Relaxed surfaces of Ba6Zn7F26 (C2/m)

Miller indices refer to the conventional cell with roughly a = 19.5 Å, b = 6.0 Å, c = 12.2 Å, beta = 128.9°. A slab's termination, or an adsorbate's site, needn't be the most stable one. Unless it was free, the lattice is the bulk crystal's, which may come from another functional.

A (001) slab (12 Ba, 52 F and 14 Zn atoms), relaxed in r2SCAN+rVV10 with the first 43 atoms held:
78
Lattice="5.8881 0 0 -2.944 9.5888 0 0 0 34.7264" pbc="T T F"
Ba 2.944 5.8 12.483
F -1.471 8.532 12.529
F 1.471 8.532 12.529
F 0 6.212 12.675
Zn 0 0 13.434
F 2.944 3.377 14.193
F 1.473 1.056 14.338
F 4.415 1.056 14.338
Ba 0 3.789 14.384
F -1.579 5.838 14.878
F 1.579 5.838 14.878
Ba 0 7.964 14.895
F 2.944 8.303 14.923
Zn 2.944 1.974 15.555
Zn 2.944 6.46 16.199
F 1.362 2.714 16.522
F 4.526 2.714 16.522
F 2.944 0.358 16.628
F -1.541 7.572 17.076
F 1.541 7.572 17.076
Ba 0 0.351 17.275
F 2.944 4.928 17.473
F 0 5.003 17.452
Zn 1.426 3.811 18.21
Zn 4.462 3.811 18.21
F 2.944 2.695 18.947
F 0 2.62 18.968
Ba 0 7.272 19.144
F 1.541 0.051 19.343
F 4.347 0.051 19.343
F 2.944 7.265 19.791
F -1.362 4.909 19.897
F 1.362 4.909 19.897
Zn 2.944 1.162 20.22
Zn 2.944 5.649 20.864
F 1.579 1.785 21.541
F 4.309 1.785 21.541
F 0 8.909 21.496
Ba 2.944 9.248 21.524
Ba 0 3.834 22.035
F -1.473 6.566 22.081
F 1.473 6.566 22.081
F 2.944 4.246 22.226
F 0 6.669 7.632
F 2.944 7.234 8.002
Zn -1.489 5.939 8.587
Zn 1.489 5.939 8.587
F 2.944 4.7 8.698
F 0 4.709 9.292
Ba 2.944 9.329 9.714
F 1.349 1.943 9.797
F 4.539 1.943 9.797
F 0 9.158 10.192
F -1.586 6.852 10.354
F 1.586 6.852 10.354
Zn 0 3.157 10.556
Zn 0 7.605 11.337
Ba 2.944 1.674 11.867
F 1.367 3.8 11.904
F 4.521 3.8 11.904
F 0 1.294 11.983
Zn 0 7.619 22.94
F 0 1.37 23.7
Ba 2.944 1.764 23.968
F -1.445 8.606 23.957
F 1.445 8.606 23.957
F 0 6.264 24.364
F 1.367 3.818 24.533
F 4.521 3.818 24.533
Ba 2.944 6.008 24.522
Zn 0 0.135 25.225
Zn 0 4.635 25.698
F 1.629 0.748 26.054
F 4.259 0.748 26.054
F 2.944 8.038 26.231
Ba 0 8.073 26.465
F -1.34 5.697 26.595
F 1.34 5.697 26.595

A (001) slab (12 Ba, 52 F and 14 Zn atoms), relaxed in r2SCAN+rVV10 with the first 40 atoms held:
78
Lattice="5.8881 0 0 -2.944 9.5888 0 0 0 34.9033" pbc="T T F"
Zn 0 0 12.676
F 2.944 3.377 13.435
F 1.473 1.056 13.58
F 4.415 1.056 13.58
Ba 0 3.789 13.626
F -1.579 5.838 14.12
F 1.579 5.838 14.12
Ba 0 7.964 14.137
F 2.944 8.303 14.165
Zn 2.944 1.974 14.797
Zn 2.944 6.46 15.441
F 1.362 2.714 15.764
F 4.526 2.714 15.764
F 2.944 0.358 15.871
F -1.541 7.572 16.318
F 1.541 7.572 16.318
Ba 0 0.351 16.517
F 2.944 4.928 16.715
F 0 5.003 16.694
Zn 1.426 3.811 17.452
Zn 4.462 3.811 17.452
F 0 2.62 18.21
F 2.944 2.695 18.189
Ba 0 7.272 18.387
F 1.541 0.051 18.585
F 4.347 0.051 18.585
F 2.944 7.265 19.033
F -1.362 4.909 19.139
F 1.362 4.909 19.139
Zn 2.944 1.162 19.462
Zn 2.944 5.649 20.107
F 0 8.909 20.738
F 1.579 1.785 20.783
F 4.309 1.785 20.783
Ba 2.944 9.248 20.766
Ba 0 3.834 21.277
F -1.473 6.566 21.323
F 1.473 6.566 21.323
F 2.944 4.246 21.468
Zn 0 7.623 22.228
F -0.033 4.798 8.226
F 3.32 4.199 8.619
F 4.287 1.576 8.951
F 0.986 2.461 9.029
Zn 1.581 4.524 9.121
Zn -0.879 3.336 9.174
Ba 2.919 9.147 9.203
F -0.201 9.119 9.478
F 1.539 6.593 9.591
F -1.732 6.905 9.696
Zn -0.034 7.432 10.453
Ba 2.777 1.694 11.118
F 4.526 3.713 11.087
F 1.537 4.04 11.071
F 0.052 1.234 11.198
F 1.575 8.47 11.613
Ba 3.059 5.93 11.834
F -1.419 8.548 11.833
F -0.026 6.209 11.981
F 0.026 1.413 22.922
Ba 2.829 1.693 23.07
F -1.525 8.664 23.071
F 1.369 8.741 23.29
F -0.052 6.389 23.705
F 4.351 3.583 23.832
F 1.362 3.91 23.816
Ba 3.111 5.929 23.785
Zn 0.034 0.19 24.451
F 1.732 0.717 25.207
F 4.349 1.03 25.312
F 3.145 8.093 25.425
Zn 0.879 4.287 25.729
Ba 0.025 8.064 25.701
Zn 4.307 3.099 25.782
F -0.986 5.162 25.874
F 1.601 6.047 25.952
F 2.568 3.424 26.285
F 0.033 2.825 26.677

A (112) slab (36 Ba, 156 F and 42 Zn atoms), relaxed in r2SCAN+rVV10 with the first 78 atoms held:
234
Lattice="10.0306 0 0 3.8308 16.5332 0 0 0 35.2171" pbc="T T F"
F 2.482 10.238 14.404
F 3.617 14.335 14.549
F 6.288 13.409 14.61
F 3.21 0.747 14.674
F 10.89 14.784 14.922
F 0.494 1.479 15.062
F 7.801 2.371 15.145
F 4.862 3.061 15.148
Zn 3.349 4.404 15.195
F 1.791 5.669 15.162
F 8.914 6.473 15.271
F 9.76 10.318 15.299
F 3.58 7.817 15.544
Zn 9.565 8.341 15.518
F 4.268 11.858 15.728
Ba 6.239 6.886 15.806
Zn 3.823 9.788 15.753
Ba 7.264 11.031 15.825
Ba 8.468 15.24 15.849
Zn 4.846 13.783 15.983
Ba 8.628 0.002 16.14
Ba 11.254 12.326 16.116
Zn 2.038 1.245 16.212
Ba 9.653 4.147 16.159
F 5.424 15.708 16.237
Zn 6.327 2.692 16.447
F 2.281 3.216 16.422
F 6.132 0.715 16.666
F 6.978 4.56 16.694
F 4.07 5.364 16.803
Zn 2.512 6.629 16.77
F 11.03 7.972 16.818
F 8.091 8.662 16.82
F 5.368 9.554 16.904
F 8.833 12.782 17.044
F 2.651 10.286 17.291
F 6.075 13.231 17.416
F 3.404 14.157 17.355
F 3.379 0.795 17.561
F 10.784 14.833 17.656
F 8.088 2.397 17.801
F 0.729 1.47 17.862
F 1.482 5.341 17.926
F 5.331 2.845 18.174
F 8.796 6.073 18.314
F 6.073 6.965 18.397
F 3.134 7.655 18.399
Zn 11.651 8.998 18.447
F 10.094 10.263 18.414
F 7.186 11.068 18.523
F 8.031 14.912 18.551
F 11.882 12.411 18.795
Zn 7.837 12.935 18.77
Zn 12.125 14.382 19.005
F 12.571 16.452 18.98
Ba 2.909 3.301 19.101
Ba 4.511 11.48 19.058
Ba 5.535 15.625 19.077
Zn 9.318 1.844 19.235
Ba 5.695 0.388 19.368
Ba 6.9 4.596 19.392
Ba 7.925 8.742 19.411
F 9.895 3.769 19.489
Zn 10.34 5.84 19.464
Zn 4.599 7.287 19.699
F 10.584 7.81 19.674
F 4.404 5.309 19.918
F 5.249 9.154 19.946
Zn 10.814 11.223 20.022
F 2.342 9.958 20.055
F 9.301 12.566 20.07
F 6.363 13.256 20.072
F 3.639 14.149 20.155
F 3.274 0.844 20.296
F 10.953 14.88 20.543
F 7.875 2.218 20.607
F 0.516 1.292 20.668
F 1.651 5.389 20.813
F 5.926 1.415 8.059
F 10.017 4.27 8.303
F 6.722 4.865 8.467
F 3.906 5.41 8.511
F 10.638 9.22 8.486
F 12.575 11.255 8.543
F 9.045 0.088 8.616
F 7.659 9.045 8.619
F 9.368 12.496 8.601
F 2.966 0.902 8.715
F 5.076 9.754 8.657
F 6.063 13.974 8.701
Zn 10.721 11.105 9.024
Zn 7.227 0.546 9.053
F 10.892 15.056 9.112
Ba 0.643 1.971 9.295
Zn 8.372 4.564 9.385
Ba 5.778 7.244 9.356
Ba 3.351 14.01 9.363
Zn 6.675 15.658 9.35
Ba 4.876 3.226 9.527
Ba 1.671 6.078 9.473
F 8.898 6.555 9.503
Ba 6.92 11.41 9.573
F 8.055 2.516 9.7
Zn 9.191 8.535 9.681
Zn 3.57 10.058 9.838
F 3.254 8.093 9.916
Zn 9.8 13.802 10.143
F 8.333 15.266 10.23
F 9.317 10.474 10.323
F 4.457 11.883 10.314
F 5.016 16.013 10.312
F 11.297 12.524 10.437
F 2.346 3.603 10.456
F 6.357 0.892 10.819
F 9.697 4.28 10.935
F 7.073 5.031 11.066
F 10.546 8.048 11.071
F 4.398 5.887 11.21
F 7.748 8.456 11.254
F 8.6 12.758 11.307
F 5.109 9.437 11.399
F 2.51 10.228 11.531
F 3.578 0.968 11.864
F 0.545 1.887 11.906
F 5.952 13.683 11.887
F 13.287 14.322 11.862
F 10.386 14.829 11.887
Zn 9.007 16.27 11.938
F 1.599 5.73 12.113
F 5.28 3.241 12.222
Zn 1.302 3.759 12.225
Ba 7.931 2.444 12.579
Zn 5.642 5.225 12.558
Ba 9.008 6.422 12.599
Zn 6.551 9.15 12.703
Ba 10.203 10.637 12.722
F 6.981 11.152 12.703
Ba 3.059 7.78 12.814
Ba 4.163 11.922 12.904
Zn 7.537 13.204 12.91
F 6.057 7.231 12.987
Ba 5.17 16.112 12.963
Zn 11.857 14.627 13.198
F 7.891 15.155 13.191
F 12.511 16.515 13.358
F 5.812 0.79 13.535
Zn 4.252 2.025 13.479
F 2.713 3.304 13.549
F 11.714 12.649 13.472
F 9.883 4.039 13.577
F 7.129 4.83 13.76
F 10.632 8.174 13.823
F 4.344 5.627 14.027
F 7.947 8.846 14.081
F 5.197 9.666 14.168
F 8.885 12.65 14.223
F 5.279 2.978 20.995
F 8.966 5.961 21.049
F 6.217 6.781 21.136
F 9.819 10 21.191
F 3.532 7.453 21.394
F 7.034 10.798 21.457
F 4.28 11.588 21.641
F 2.449 2.978 21.745
F 11.451 12.323 21.668
Zn 9.911 13.603 21.738
F 8.352 14.837 21.682
F 5.483 15.645 21.859
F 6.273 0.472 22.026
Zn 2.306 1 22.019
F 8.106 8.396 22.23
Zn 6.626 2.423 22.307
Ba 10.001 3.705 22.313
Ba 12.824 16.048 22.254
Ba 11.104 7.848 22.403
F 7.182 4.475 22.514
Ba 3.961 4.991 22.495
Zn 7.613 6.477 22.515
Ba 5.156 9.206 22.618
Ba 6.233 13.184 22.638
Zn 8.521 10.402 22.659
Zn 2.831 11.868 22.992
F 8.884 12.386 22.995
F 2.534 9.898 23.105
F 3.778 0.799 23.33
F 8.211 1.944 23.33
F 3.588 13.741 23.311
Zn 8.987 15.891 23.279
F 0.877 1.305 23.355
F 10.586 14.659 23.353
F 1.623 5.4 23.686
F 9.054 6.19 23.819
F 5.564 2.87 23.91
F 6.416 7.171 23.963
F 9.765 9.74 24.007
F 3.617 7.579 24.146
F 7.091 10.596 24.151
F 4.466 11.348 24.282
F 7.806 14.736 24.398
F 2.866 3.103 24.78
F 11.817 12.025 24.761
F 9.707 3.744 24.903
F 4.846 5.153 24.894
F 12.978 16.147 24.905
F 5.83 0.362 24.987
Zn 4.363 1.825 25.074
F 10.91 7.534 25.301
Zn 10.593 5.569 25.379
Zn 4.972 7.092 25.536
F 6.108 13.112 25.517
Ba 7.244 4.217 25.644
F 5.265 9.073 25.714
Ba 2.462 9.55 25.744
Ba 9.287 12.401 25.691
Zn 5.792 11.063 25.832
Ba 0.782 1.618 25.855
Ba 8.385 8.383 25.861
Ba 3.49 13.656 25.922
Zn 11.319 16.503 25.867
F 3.271 0.571 26.105
Zn 3.443 4.522 26.193
Zn 6.937 15.082 26.164
F 8.101 1.653 26.516
F 11.198 14.725 26.502
F 4.796 3.131 26.616
F 9.087 5.873 26.561
F 6.505 6.582 26.598
F 5.118 15.54 26.601
F 1.588 4.372 26.674
F 3.526 6.407 26.731
F 10.258 10.217 26.706
F 7.442 10.762 26.75
F 4.147 11.357 26.915
F 8.238 14.213 27.159

A (51-2) slab (36 Ba, 156 F and 42 Zn atoms), relaxed in r2SCAN+rVV10 with the first 78 atoms held:
234
Lattice="10.1866 0 0 -4.0818 16.473 0 0 0 35.7099" pbc="T T F"
F 1.772 2.355 14.727
F 0.425 10.212 14.704
F 4.479 3.073 14.955
F 3.194 10.985 15.022
F 4.048 6.821 15.177
F 6.614 7.549 15.339
F 1.304 15.263 15.253
F 4.334 16.037 15.426
F 7.489 3.39 15.475
Zn -0.049 13.797 15.47
Zn 7.692 1.414 15.644
F 5.789 11.652 15.58
F -1.395 12.289 15.574
Ba -1.13 8.195 15.938
Ba -0.131 4.044 15.997
F 3.468 0.663 16.065
Zn 2.404 6.682 16.248
F 2.185 8.694 16.163
Zn 1.647 10.742 16.192
Ba -3.22 16.259 16.213
Zn 3.161 2.621 16.304
F 2.622 4.669 16.333
Ba 3.946 13.577 16.283
F 1.34 12.7 16.431
Ba 4.938 9.319 16.499
Ba 5.938 5.168 16.558
F 6.202 1.074 16.922
F 9.205 1.711 16.916
Zn -2.885 11.949 16.852
F 7.505 9.973 17.022
Zn 0.775 16.039 17.026
F 6.578 13.799 17.07
F 8.38 5.814 17.157
F -0.578 14.573 17.243
F 0.759 6.542 17.319
F 1.613 2.378 17.474
F 0.328 10.29 17.541
F 4.382 3.151 17.792
F 3.036 11.008 17.769
F 3.474 6.986 17.941
F 2.127 14.843 17.918
F 6.181 7.704 18.169
F 4.896 15.616 18.236
F 5.75 11.451 18.391
F 7.087 3.421 18.466
F -0.069 4.195 18.64
F -1.871 12.18 18.553
Zn 5.734 1.955 18.684
F -0.995 8.021 18.688
F 4.389 0.446 18.787
F -2.696 16.283 18.794
Zn -0.793 6.045 18.858
Ba 1.571 8.675 19.21
Ba 0.572 12.826 19.152
F 5.17 5.294 19.279
Ba 2.564 4.417 19.427
F 3.887 13.325 19.377
Zn 3.349 15.373 19.406
Ba 9.729 1.735 19.497
Zn 4.862 7.252 19.518
F 4.324 9.3 19.547
Zn 4.106 11.312 19.462
F 7.123 0.858 19.645
Ba 6.64 13.95 19.713
Ba 7.639 9.799 19.772
Zn 2.899 0.107 20.066
F 7.904 5.705 20.136
F 0.72 6.342 20.13
Zn 6.558 4.197 20.24
F -0.98 14.604 20.235
F 2.175 1.957 20.284
F -0.104 10.445 20.371
F 5.206 2.731 20.457
F 2.461 11.173 20.533
F 3.315 7.009 20.688
F 2.03 14.921 20.755
F 6.084 7.782 21.006
F 4.737 15.639 20.983
F 5.19 5.418 8.219
F 4.312 9.477 8.636
F 3.427 13.591 8.577
F -0.305 1.865 8.713
F 0.329 10.203 8.85
F 8.093 5.627 8.887
F 1.138 6.739 8.863
F -3.405 14.123 8.92
F -0.638 14.778 8.956
F 5.542 2.731 9.135
Zn 6.524 4.4 9.097
F 2.349 2.43 9.192
Zn 0.467 8.413 9.444
F 6.331 7.981 9.646
Ba 2.687 11.255 9.635
Ba 3.857 6.931 9.733
Zn 5.038 13.877 9.699
Ba 1.703 15.406 9.679
Ba 1.578 0.025 9.783
F 4.666 15.908 9.751
Zn 8.478 1.438 9.896
Ba 0.498 4.274 9.865
Zn 5.73 9.823 9.917
F 5.421 11.856 9.915
F 8.029 3.348 10.094
Ba -1.571 12.675 10.225
Zn 3.953 2.676 10.301
F -1.153 8.14 10.447
F 4.075 0.684 10.542
Zn 7.578 6.699 10.482
F 2.005 8.828 10.544
F 3.16 4.531 10.554
F 0.972 13.035 10.649
F 6.133 5.35 10.863
F 7.029 0.949 11.048
F 7.283 10.346 10.989
F 3.619 13.643 11.17
F 4.41 9.74 11.343
F -0.361 1.557 11.413
F -1.301 5.545 11.504
F 6.188 14.266 11.515
F -1.363 14.978 11.712
F 1.446 6.32 11.76
F 2.347 2.163 11.994
F -0.406 10.659 11.978
F 4.902 2.919 12.066
Zn -1.728 9.16 12.148
F 7.116 7.67 12.285
F 2.534 11.363 12.262
F 1.684 15.194 12.284
F 4.115 7.02 12.362
Zn 1.929 13.222 12.469
Ba 7.326 3.582 12.76
F -2.317 12.523 12.818
Ba 4.293 15.849 12.809
F 0.465 4.037 12.878
Zn -0.066 6.115 12.968
Ba 5.252 11.682 13.003
Zn 0.712 2.021 13.052
Ba 2.318 8.9 13.145
Zn -2.666 14.502 13.092
Ba 3.234 4.667 13.227
F -0.35 8.087 13.175
F 0.897 0.028 13.323
Ba 4.204 0.559 13.328
Zn 5.651 7.331 13.61
F 0.38 12.923 13.677
F 5.799 5.355 13.817
Zn -0.927 11.394 13.792
F 3.373 13.54 13.798
F 6.675 1.18 13.928
F 4.928 9.167 13.904
F -2.303 9.957 13.905
F 9.231 1.952 14.114
F -1.365 5.678 14.335
F 5.985 14.166 14.267
F 1.343 6.375 14.534
F -1.398 14.969 14.563
F 7.907 3.025 21.147
F 5.166 11.619 21.176
F 0.525 3.828 21.443
F -2.312 12.316 21.374
F -2.722 16.042 21.596
F 3.916 0.341 21.781
F -1.374 8.037 21.805
F 1.581 8.827 21.806
F 3.136 4.454 21.912
Zn 7.436 6.6 21.918
F 0.71 12.639 21.893
F 6.129 5.071 22.033
Zn 0.858 10.663 22.1
Ba 6.388 0.962 22.382
F 9.694 1.492 22.387
F 6.86 9.907 22.535
Ba 3.275 13.327 22.483
Zn 9.175 3.492 22.618
Ba 4.191 9.094 22.565
Ba 1.257 6.311 22.707
Zn 6.575 11.879 22.742
Zn 5.797 15.973 22.657
F 6.044 13.957 22.832
Ba 2.216 2.145 22.901
F 8.826 5.471 22.892
Ba -0.817 14.412 22.95
Zn 4.58 4.772 23.241
F 2.394 10.974 23.348
F 4.826 2.799 23.426
F 3.975 6.631 23.448
F -0.607 10.323 23.425
Zn -1.95 8.834 23.562
F 1.607 15.075 23.644
F 6.915 7.335 23.732
F 4.162 15.831 23.716
F 5.063 11.674 23.95
F 7.872 3.016 23.998
F 0.321 3.728 24.195
F -2.376 12.449 24.205
F -3.316 16.437 24.297
F 2.099 8.254 24.367
F 2.89 4.351 24.54
F 3.562 0.572 24.662
F -0.774 7.648 24.721
F 0.376 12.643 24.847
F 5.538 4.958 25.06
F 6.516 0.837 25.168
F 4.505 9.165 25.166
Zn -1.069 11.295 25.228
F 3.349 13.463 25.156
F 7.663 9.854 25.263
Zn 2.556 15.318 25.409
Ba 8.08 5.319 25.485
F -1.519 14.645 25.616
Zn 2.113 0.083 25.814
F 1.088 6.138 25.795
Zn 0.779 8.171 25.793
Ba 6.011 13.72 25.845
Ba 9.013 1.496 25.927
F 1.843 2.086 25.958
Ba 4.806 2.588 26.031
Zn 1.471 4.117 26.01
Ba 2.653 11.063 25.977
Ba 3.823 6.738 26.075
F 0.178 10.013 26.064
Zn 6.042 9.581 26.266
F 4.161 15.564 26.518
Zn -0.015 13.594 26.613
F 0.967 15.263 26.575
F 7.147 3.216 26.754
F -0.272 3.871 26.79
F 5.371 11.255 26.846
F -1.584 12.367 26.823
F 6.181 7.791 26.86
F -3.372 16.129 26.997
F 3.082 4.403 27.133
F 2.197 8.517 27.074
F 1.32 12.576 27.49

A (311) slab (24 Ba, 104 F and 28 Zn atoms), relaxed in r2SCAN+rVV10 with the first 78 atoms held:
156
Lattice="13.0365 0 0 1.6178 13.4683 0 0 0 30.2603" pbc="T T F"
F 2.139 3.326 12.107
F 6.004 5.665 12.191
Ba 11.319 6.676 12.444
F 9.583 13.106 12.397
F 12.476 2.415 12.538
Zn 1.612 5.186 12.606
F 8.742 6.166 12.631
F 2.844 9.542 12.696
Zn 1.289 1.638 12.802
F 1.29 7.25 12.956
F 12.375 13.123 13.05
Ba 4.8 3.215 13.062
F 5.548 9.785 13.146
F 8.282 10.738 13.134
F 3.131 0.931 13.166
Zn 7.816 12.68 13.213
F 7.492 3.76 13.328
Ba 10.916 10.947 13.319
F 2.143 13.353 13.432
Zn 14.106 9.16 13.594
F 13.032 4.967 13.757
F 6.065 1.092 13.86
Ba 4.259 7.373 13.87
F 10.426 3.921 14.023
Zn 7.359 5.64 13.976
F 9.627 8.535 14.043
Ba 8.757 1.637 14.127
F 2.8 5.197 14.139
F 6.893 7.582 14.055
F 13.885 11.07 14.233
Zn 12.268 3.213 14.386
F 12.331 8.778 14.493
F 6.433 12.153 14.557
Zn 13.563 13.134 14.583
F 1.082 2.436 14.651
Ba 3.856 11.644 14.745
F 5.592 5.214 14.792
F 9.171 12.655 14.998
F 11.418 1.525 15.082
F 11.187 6.379 15.178
F 2.015 8.718 15.262
F 3.976 2.691 15.469
Ba 7.33 9.73 15.515
F 8.486 5.468 15.61
Zn 10.659 8.24 15.677
F 4.753 9.22 15.703
F 11.892 12.595 15.768
Zn 10.336 4.692 15.874
F 10.337 10.303 16.027
F 6.768 2.708 16.121
Ba 0.811 6.268 16.134
F 2.675 0.323 16.205
F 12.179 3.984 16.237
F 1.559 12.838 16.217
Zn 2.209 2.265 16.285
Ba 5.309 0.532 16.391
F 3.503 6.813 16.4
F 9.572 2.938 16.503
Zn 10.117 12.213 16.666
F 9.043 8.02 16.829
F 2.076 4.145 16.932
Ba 13.306 10.427 16.941
Zn 3.37 8.693 17.047
F 6.437 6.974 17.095
F 2.904 10.635 17.127
F 5.638 11.588 17.114
Ba 4.768 4.69 17.198
F 11.848 8.25 17.21
F 8.278 0.655 17.304
Zn 8.279 6.266 17.458
F 0.826 1.738 17.629
F 8.342 11.831 17.564
Zn 7.956 2.719 17.655
F 10.129 5.49 17.722
Ba 11.286 1.229 17.816
F 1.603 8.268 17.863
F 3.564 2.24 18.069
F 7.429 4.579 18.154
F 4.075 2.688 8.044
F 6.037 0.281 8.959
F 3.517 6.15 9.122
Zn 5.444 2.163 9.201
F 13.447 10.088 9.312
F 7.381 2.411 9.396
Ba 2.248 3.677 9.535
F 5.127 12.721 9.531
F 12.835 3.017 9.65
Zn 6.918 12.043 9.732
F 8.699 11.396 9.816
F 6.875 6.655 9.932
Ba 8.601 0.106 9.978
F 3.041 10.272 10.146
F 11.208 0.737 10.159
F 5.402 4.076 10.19
F 12.296 7.712 10.193
Ba 1.928 7.936 10.266
Zn 11.882 9.592 10.297
Zn 5.019 6.098 10.415
F 6.166 10.297 10.373
F 4.15 1.869 10.737
F 11.582 11.491 10.723
Zn 11.385 2.621 10.83
Ba 8.085 4.442 10.782
F 1.408 0.851 10.949
F 0.792 5.543 10.892
F 10.701 4.502 10.974
Ba 14.345 12.162 10.974
F 4.661 8.039 11.155
Zn 3.272 0.125 11.275
F 10.302 9.037 11.37
Zn 4.494 10.112 11.434
F 9.434 2.194 11.522
F 6.793 12.911 11.588
F 3.398 5.696 11.655
Ba 7.633 8.609 11.693
F 13.111 9.715 11.99
F 4.016 11.952 12.063
F 7.17 9.421 18.197
F 11.112 11.658 18.27
F 6.17 2.209 18.606
Ba 3.553 12.764 18.567
F 13.17 5.711 18.739
F 4.393 8.463 18.673
Zn 6.692 11.261 18.827
F 13.921 12.336 18.89
Zn 6.296 7.78 18.985
F 6.525 13.334 19.105
F 11.904 3.403 19.287
F 8.16 7.054 19.311
Ba 9.877 9.211 19.286
F 8.776 2.362 19.369
Zn 11.219 5.284 19.43
Ba 1.483 3.463 19.478
F 5.418 6.036 19.523
F 12.64 9.883 19.538
Zn 4.549 1.806 19.845
F 5.02 11.076 19.887
Zn 12.341 11.781 19.964
Ba 9.258 13.437 19.994
F 10.309 0.193 20.067
F 4.166 3.829 20.07
F 11.397 7.168 20.101
F 8.145 11.101 20.115
F 2.693 1.25 20.328
Ba 0.967 7.799 20.282
F 2.486 9.977 20.444
Zn 4.268 9.33 20.528
F 9.77 4.888 20.61
Ba 7.32 4.228 20.725
F 6.059 8.652 20.729
F 2.187 5.494 20.864
F 10.775 11.285 20.948
F 6.051 1.755 21.139
Zn 4.124 5.742 21.059
F 3.531 7.624 21.301
F 5.493 5.217 22.216

A (51-1) slab (24 Ba, 104 F and 28 Zn atoms), relaxed in r2SCAN+rVV10 with the first 68 atoms held:
156
Lattice="13.157 0 0 -1.8427 13.4394 0 0 0 29.4443" pbc="T T F"
F 4.018 6.54 12.173
Ba 1.437 6.811 12.265
F 0.631 13.374 12.276
Zn 11.76 1.84 12.411
F 7.616 9.967 12.395
Zn 11.126 5.348 12.573
F 12.778 0.13 12.718
F 4.658 10.702 12.768
F 10.075 0.847 12.859
Ba 8.029 3.436 12.861
F 5.38 4.198 12.879
Zn 5.128 12.635 12.888
F 11.368 7.41 12.989
Ba 1.981 10.988 12.969
Zn 11.858 9.365 13.197
Ba 8.578 7.742 13.425
F -0.809 11.319 13.405
F 7.021 1.093 13.516
Ba 4.372 1.855 13.534
F 2.327 4.443 13.536
Zn 5.43 6.095 13.507
F 5.901 8.028 13.626
F -0.377 5.16 13.676
Zn -0.568 13.382 13.821
Zn 0.641 3.45 13.984
F 2.943 8.763 14
F 9.928 5.355 14.118
Ba 9.122 11.919 14.129
F 6.541 12.19 14.221
F 12.077 2.439 14.317
F 7.213 5.645 14.292
F 1.745 1.808 14.357
F 0.188 8.972 14.515
F 10.584 9.519 14.689
F 3.927 12.332 14.755
F 1.166 12.879 14.929
F 4.277 5.973 15.127
F 1.452 6.604 15.087
F 9.141 2.767 15.152
F 7.971 9.662 15.223
F 6.426 3.057 15.326
Ba 5.389 9.933 15.315
F -1.589 13.089 15.445
Zn 2.556 4.962 15.461
Zn 1.922 8.469 15.623
F 10.453 0.385 15.818
F 3.574 3.252 15.768
Zn 10.924 2.317 15.938
F 0.87 3.969 15.909
Ba 11.982 6.557 15.911
F 9.333 7.319 15.928
Ba 7.776 0.67 16.019
F 2.163 10.532 16.039
Zn 2.653 12.487 16.247
F 4.986 1.002 16.455
Ba -0.626 10.864 16.475
F 10.974 4.214 16.566
Ba 8.325 4.976 16.584
F 6.279 7.565 16.585
Zn 9.383 9.216 16.557
F 3.576 8.282 16.726
F 9.854 11.149 16.676
Zn 5.228 3.064 16.871
Zn 4.594 6.572 17.034
F 6.896 11.884 17.05
Ba 1.76 1.601 17.179
F 0.724 8.477 17.168
F 12.336 1.872 17.271
F 8.514 2.916 8.153
F 5.295 2.69 8.685
F 9.607 6.089 8.907
F 6.764 0.382 8.959
F -0.512 10.13 9.066
F 7.616 13.058 9.08
F -0.028 3.285 9.154
Ba 10.639 3.603 9.348
Zn 7.167 2.327 9.364
F 9.984 10.38 9.385
Zn 5.935 12.165 9.366
F 6.943 10.403 9.607
F 4.332 11.171 9.63
F 1.638 0.989 9.658
F 0.686 7.703 9.71
Ba 11.193 8.062 9.839
Ba 4.296 0.407 9.862
Zn 1.096 9.57 9.969
Zn 8.072 6.21 10.053
F 6.204 6.717 10.19
F 7.378 4.357 10.251
Zn 1.388 2.883 10.352
Ba 4.642 4.51 10.364
F 1.299 11.482 10.395
Ba -1.501 12.283 10.44
F 11.543 1.243 10.497
F 2.057 4.768 10.55
F 8.532 8.13 10.591
F 8.79 2.009 10.668
Zn 8.587 10.272 10.7
Zn 9.786 0.287 10.9
F 11.931 5.725 10.865
Ba 5.264 9.025 11.043
F 6.011 2.201 11.13
F 2.655 9.067 11.055
F 3.224 2.47 11.17
F 6.276 12.65 11.327
F 9.097 12.108 11.367
F 9.145 5.754 11.688
F 0.064 9.245 11.774
F 10.413 9.753 11.903
F 10.682 3.484 12.041
F 0.335 2.821 12.079
F 3.329 13.073 12.151
F 11.182 8.779 17.294
F 5.672 4.928 17.403
F 2.862 5.591 17.366
F 4.099 12.099 17.541
F 1.29 12.607 17.671
F 7.209 2.658 17.757
F 8.235 9.202 18.118
F 5.415 9.743 18.077
F -0.027 5.942 18.275
F 10.343 6.211 18.314
F -1.301 12.785 18.39
Ba 9.247 12.826 18.401
Zn 6.568 8.125 18.544
F 4.423 2.687 18.579
Zn 5.924 11.58 18.745
F 7.564 6.403 18.777
F 7.822 0.282 18.853
F 1.14 3.644 18.894
F 4.811 7.169 18.947
Ba 2.856 9.569 19.005
F 0.055 10.37 19.049
Ba 11.712 3.903 19.08
Zn 1.809 5.529 19.093
F 8.976 4.055 19.193
F 10.15 1.695 19.254
Zn 8.282 2.202 19.392
Zn 0.259 12.281 19.476
Ba 5.161 0.35 19.605
Ba -1.099 8.005 19.583
F 2.511 0.709 19.734
F 1.559 7.423 19.786
F 10.18 10.68 19.814
F 7.568 11.449 19.838
Ba 5.715 4.809 20.096
Zn 9.187 6.085 20.08
Zn 8.576 9.686 20.078
F 4.527 11.471 20.059
F 3.225 5.127 20.291
F 6.896 8.794 20.364
F 1.867 11.722 20.379
F 6.747 2.323 20.537
F 9.59 8.03 20.485
F 11.059 5.722 20.759
F 7.84 5.497 21.291
